Relaxed crystal structures

CoSeI (Pmmn), relaxed in r2SCAN+rVV10:
{"group": "Pmmn", "origin": 2, "cell": {"a": 3.63, "b": 4.676, "c": 8.462}, "sites": [["Co", "2a", 0.25, 0.25, 0.1229], ["Se", "2b", 0.25, 0.75, 0.0584], ["I", "2b", 0.25, 0.75, 0.6624]]}

KCo2Se2 (I4/mmm), relaxed in r2SCAN+rVV10:
{"group": "I4/mmm", "cell": {"a": 3.776, "c": 14.271}, "sites": [["K", "2a", 0, 0, 0], ["Co", "4d", 0, 0.5, 0.25], ["Se", "4e", 0, 0, 0.3591]]}

Y2Co2I (P63/mmc), relaxed in r2SCAN+rVV10:
{"group": "P6_3/mmc", "cell": {"a": 3.984, "c": 16.94}, "sites": [["Y", "4f", "1/3", "2/3", 0.1454], ["Co", "2b", 0, 0, 0.25], ["Co", "2d", "1/3", "2/3", 0.75], ["I", "2a", 0, 0, 0]]}

Y2SeI2 (P-3m1), relaxed in r2SCAN+rVV10:
{"group": "P-3m1", "cell": {"a": 4.16, "c": 10.436}, "sites": [["Se", "1a", 0, 0, 0], ["Y", "2d", "1/3", "2/3", 0.1411], ["I", "2d", "1/3", "2/3", 0.6666]]}

Na6SeI (Amm2), relaxed in r2SCAN+rVV10:
{"group": "Amm2", "cell": {"a": 4.949, "b": 4.975, "c": 21.53}, "sites": [["Se", "2a", 0, 0, 0], ["I", "2b", 0.5, 0, 0.6582], ["Na", "2b", 0.5, 0, 0.069], ["Na", "2a", 0, 0, 0.5674], ["Na", "2b", 0.5, 0, 0.2839], ["Na", "2a", 0, 0, 0.7809], ["Na", "2b", 0.5, 0, 0.9137], ["Na", "2a", 0, 0, 0.4106]]}

Y3Se2I2 (R-3m), relaxed in r2SCAN+rVV10:
{"group": "R-3m", "cell": {"a": 4.125, "c": 41.233}, "sites": [["Y", "3a", 0, 0, 0], ["Y", "6c", 0, 0, 0.2573], ["Se", "6c", 0, 0, 0.3725], ["I", "6c", 0, 0, 0.1246]]}

Sc2SeI2 (P-3m1), relaxed in r2SCAN:
{"group": "P-3m1", "cell": {"a": 4.009, "c": 10.347}, "sites": [["Se", "1a", 0, 0, 0], ["Sc", "2d", "1/3", "2/3", 0.1327], ["I", "2d", "1/3", "2/3", 0.6841]]}

Y3SeI2 (R-3m), relaxed in r2SCAN+rVV10:
{"group": "R-3m", "cell": {"a": 3.904, "c": 37.434}, "sites": [["Y", "3a", 0, 0, 0], ["Y", "6c", 0, 0, 0.1234], ["Se", "3b", 0, 0, 0.5], ["I", "6c", 0, 0, 0.2716]]}

Rb6SeI (Amm2), relaxed in r2SCAN:
{"group": "Amm2", "cell": {"a": 6.135, "b": 6.051, "c": 25.876}, "sites": [["Se", "2a", 0, 0, 0], ["I", "2b", 0.5, 0, 0.6525], ["Rb", "2b", 0.5, 0, 0.0676], ["Rb", "2a", 0, 0, 0.5671], ["Rb", "2b", 0.5, 0, 0.2573], ["Rb", "2a", 0, 0, 0.7497], ["Rb", "2b", 0.5, 0, 0.9201], ["Rb", "2a", 0, 0, 0.4172]]}

SeI2 (P4/mmm), relaxed in r2SCAN+rVV10:
{"group": "P4/mmm", "cell": {"a": 4.268, "c": 5.651}, "sites": [["Se", "1a", 0, 0, 0], ["I", "1b", 0, 0, 0.5], ["I", "1c", 0.5, 0.5, 0]]}

Cs2SeI4 (I4/mmm), relaxed in r2SCAN+rVV10:
{"group": "I4/mmm", "cell": {"a": 5.662, "c": 20.047}, "sites": [["Se", "2a", 0, 0, 0], ["I", "4c", 0, 0.5, 0], ["I", "4e", 0, 0, 0.1669], ["Cs", "4e", 0, 0, 0.356]]}

Cs2SeI4 (I4/mmm), relaxed in LDA:
{"group": "I4/mmm", "cell": {"a": 5.957, "c": 17.486}, "sites": [["Se", "2a", 0, 0, 0], ["I", "4c", 0, 0.5, 0], ["I", "4e", 0, 0, 0.1576], ["Cs", "4e", 0, 0, 0.3674]]}

SeIBr2 (Imm2), relaxed in r2SCAN:
{"group": "Imm2", "cell": {"a": 6.271, "b": 10.039, "c": 4.603}, "sites": [["Se", "2a", 0, 0, 0.04], ["I", "2b", 0, 0.5, 0.5359], ["Br", "4d", 0, 0.1958, 0.3224]]}

SeI2Br (Imm2), relaxed in r2SCAN:
{"group": "Imm2", "cell": {"a": 5.968, "b": 9.062, "c": 7.096}, "sites": [["Se", "2a", 0, 0, 0], ["Br", "2b", 0, 0.5, 0.4737], ["I", "4d", 0, 0.2242, 0.2182]]}

SeI3Br2 (Pmm2), relaxed in r2SCAN+rVV10:
{"group": "Pmm2", "cell": {"a": 6.151, "b": 9.418, "c": 4.263}, "sites": [["Se", "1a", 0, 0, 0], ["I", "1c", 0.5, 0, -0.0869], ["Br", "2g", 0, 0.1927, 0.3431], ["I", "2h", 0.5, 0.3533, 0.808]]}

SeIBr2 (Imm2), relaxed in r2SCAN+rVV10:
{"group": "Imm2", "cell": {"a": 6.213, "b": 10.056, "c": 4.238}, "sites": [["Se", "2a", 0, 0, 0.04], ["I", "2b", 0, 0.5, 0.552], ["Br", "4d", 0, 0.1972, 0.3442]]}
